Relaxed structures from a DFT study of F at the Σ9 (114)[1-10] symmetric tilt grain boundary in fcc Ir

They can include metastable forms and reference structures, such as a clean host or a free molecule. Learned potentials proposed many of the starting structures, and made any amorphous part.

A slab (FIr199), relaxed in r2SCAN with the first 36 atoms held:
200
Lattice="10.8752 0 0 5.4376 11.5349 0 0 0 35.73" pbc="T T F"
Ir 2.04 4.224 15.573
Ir 4.759 4.224 15.573
Ir 7.477 4.224 15.573
Ir 10.196 4.224 15.573
Ir 6.118 8.422 16.151
Ir 8.837 8.422 16.151
Ir 11.555 8.422 16.151
Ir 14.274 8.422 16.151
Ir 2.04 1.862 16.715
Ir 4.759 1.862 16.715
Ir 7.477 1.862 16.715
Ir 10.196 1.862 16.715
Ir 4.759 6.303 17.214
Ir 7.477 6.303 17.214
Ir 10.196 6.303 17.214
Ir 12.915 6.303 17.214
Ir 4.759 9.906 17.844
Ir 7.477 9.906 17.844
Ir 10.196 9.906 17.844
Ir 12.915 9.906 17.844
Ir 3.399 4.138 17.882
Ir 6.118 4.138 17.882
Ir 8.837 4.138 17.882
Ir 11.555 4.138 17.882
Ir 0.68 0.536 18.513
Ir 3.399 0.536 18.513
Ir 6.118 0.536 18.513
Ir 8.837 0.536 18.513
Ir 6.118 7.629 19.012
Ir 8.837 7.629 19.012
Ir 11.555 7.629 19.012
Ir 14.274 7.629 19.012
Ir 2.04 2.655 19.575
Ir 4.759 2.655 19.575
Ir 7.477 2.655 19.575
Ir 10.196 2.655 19.575
Ir 3.401 1.841 6.497
Ir 6.119 1.841 6.497
Ir 8.838 1.841 6.497
Ir 11.557 1.841 6.497
Ir 7.48 11.044 7.013
Ir 10.198 11.044 7.013
Ir 12.917 11.044 7.013
Ir 15.636 11.044 7.013
Ir 2.041 4.009 7.606
Ir 4.76 4.009 7.606
Ir 7.479 4.009 7.606
Ir 10.198 4.009 7.606
Ir 6.119 8.86 7.995
Ir 8.838 8.86 7.995
Ir 11.557 8.86 7.995
Ir 14.276 8.86 7.995
Ir 2.04 1.546 8.66
Ir 4.759 1.546 8.66
Ir 7.478 1.546 8.66
Ir 10.197 1.546 8.66
Ir 3.401 6.058 8.779
Ir 6.12 6.059 8.779
Ir 8.839 6.058 8.779
Ir 11.558 6.058 8.779
Ir 7.479 10.554 9.515
Ir 10.198 10.555 9.515
Ir 12.916 10.554 9.515
Ir 15.635 10.555 9.515
Ir 3.4 3.506 9.857
Ir 6.119 3.506 9.857
Ir 8.838 3.506 9.857
Ir 11.556 3.506 9.857
Ir 4.759 7.957 10.162
Ir 7.477 7.957 10.161
Ir 10.196 7.957 10.162
Ir 12.915 7.957 10.162
Ir 0.681 0.901 10.872
Ir 3.4 0.901 10.872
Ir 6.119 0.901 10.872
Ir 8.838 0.901 10.872
Ir 4.759 5.46 11.093
Ir 7.478 5.46 11.093
Ir 10.197 5.46 11.093
Ir 12.915 5.46 11.094
Ir 6.119 9.914 11.722
Ir 8.837 9.914 11.721
Ir 11.556 9.914 11.721
Ir 14.275 9.914 11.721
Ir 2.041 2.854 12.107
Ir 4.759 2.854 12.107
Ir 7.478 2.854 12.107
Ir 10.197 2.854 12.107
Ir 6.119 7.39 12.468
Ir 8.838 7.389 12.468
Ir 11.556 7.39 12.468
Ir 14.275 7.39 12.468
Ir 2.041 0.289 13.166
Ir 4.76 0.289 13.166
Ir 7.478 0.289 13.167
Ir 10.197 0.289 13.166
Ir 3.399 4.8 13.339
Ir 6.118 4.8 13.338
Ir 8.837 4.8 13.338
Ir 11.555 4.8 13.339
Ir 4.759 9.323 14.004
Ir 7.478 9.323 14.004
Ir 10.197 9.323 14.004
Ir 12.915 9.323 14.004
Ir 3.4 2.228 14.4
Ir 6.119 2.228 14.4
Ir 8.837 2.228 14.4
Ir 11.556 2.228 14.4
Ir 4.759 6.699 14.641
Ir 7.478 6.699 14.641
Ir 10.197 6.699 14.641
Ir 12.915 6.698 14.641
Ir 6.117 11.208 15.565
Ir 8.837 11.208 15.566
Ir 11.554 11.208 15.566
Ir 14.275 11.208 15.568
Ir 4.759 5.439 20.15
Ir 7.477 5.441 20.167
Ir 10.194 5.437 20.15
Ir 12.914 5.434 20.161
Ir 6.118 9.986 20.152
Ir 8.836 9.987 20.152
Ir 11.55 9.988 20.159
Ir 14.28 9.988 20.159
Ir 0.685 0.929 21.088
Ir 3.395 0.929 21.088
Ir 6.114 0.933 21.085
Ir 8.841 0.933 21.085
Ir 4.76 7.986 21.324
Ir 7.477 7.993 21.331
Ir 10.195 7.986 21.323
Ir 12.915 7.994 21.327
Ir 3.399 3.549 21.727
Ir 11.556 3.549 21.726
Ir 6.12 3.557 21.718
Ir 8.835 3.557 21.719
Ir 7.477 10.559 22.392
Ir 10.197 10.565 22.377
Ir 12.915 10.573 22.387
Ir 15.633 10.565 22.377
Ir 6.114 6.048 22.562
Ir 8.842 6.048 22.562
Ir 3.398 6.054 22.558
Ir 11.558 6.054 22.558
Ir 2.04 1.611 23.284
Ir 4.753 1.624 23.26
Ir 7.478 1.625 23.255
Ir 10.203 1.624 23.261
Ir 6.121 8.628 23.614
Ir 8.835 8.627 23.614
Ir 11.553 8.626 23.619
Ir 14.278 8.626 23.619
Ir 2.04 4.147 24.005
Ir 4.752 4.144 24.008
Ir 10.204 4.145 24.007
Ir 7.477 4.152 24.005
Ir 11.553 11.225 24.612
Ir 14.277 11.225 24.612
Ir 6.139 11.234 24.655
Ir 8.816 11.234 24.655
Ir 4.767 6.681 24.841
Ir 10.189 6.682 24.84
Ir 12.916 6.667 24.846
Ir 7.478 6.666 24.854
Ir 6.115 2.182 25.55
Ir 3.385 2.162 25.587
Ir 8.838 2.183 25.55
Ir 11.571 2.163 25.587
Ir 4.779 9.29 25.872
Ir 7.478 9.301 25.881
Ir 10.177 9.29 25.872
Ir 12.916 9.273 25.862
Ir 3.383 4.779 26.223
Ir 6.105 4.789 26.204
Ir 8.852 4.789 26.203
Ir 11.574 4.78 26.224
Ir 4.784 0.268 26.901
Ir 7.48 0.28 26.944
Ir 10.175 0.269 26.902
Ir 11.555 7.321 27.049
Ir 14.275 7.321 27.049
Ir 6.118 7.301 27.055
Ir 8.837 7.301 27.055
Ir 4.778 3.092 27.705
Ir 7.478 3.096 27.717
Ir 10.178 3.091 27.704
Ir 2.04 3.141 27.778
Ir 6.127 9.713 28.125
Ir 8.83 9.714 28.125
Ir 11.552 9.772 28.12
Ir 14.28 9.773 28.119
Ir 3.416 5.314 28.716
Ir 6.126 5.265 28.709
Ir 8.833 5.265 28.708
Ir 11.542 5.315 28.717
F 2.042 1.688 29.066
Ir 4.757 7.627 29.217
Ir 7.478 7.578 29.233
Ir 10.2 7.628 29.216
Ir 12.916 7.601 29.224
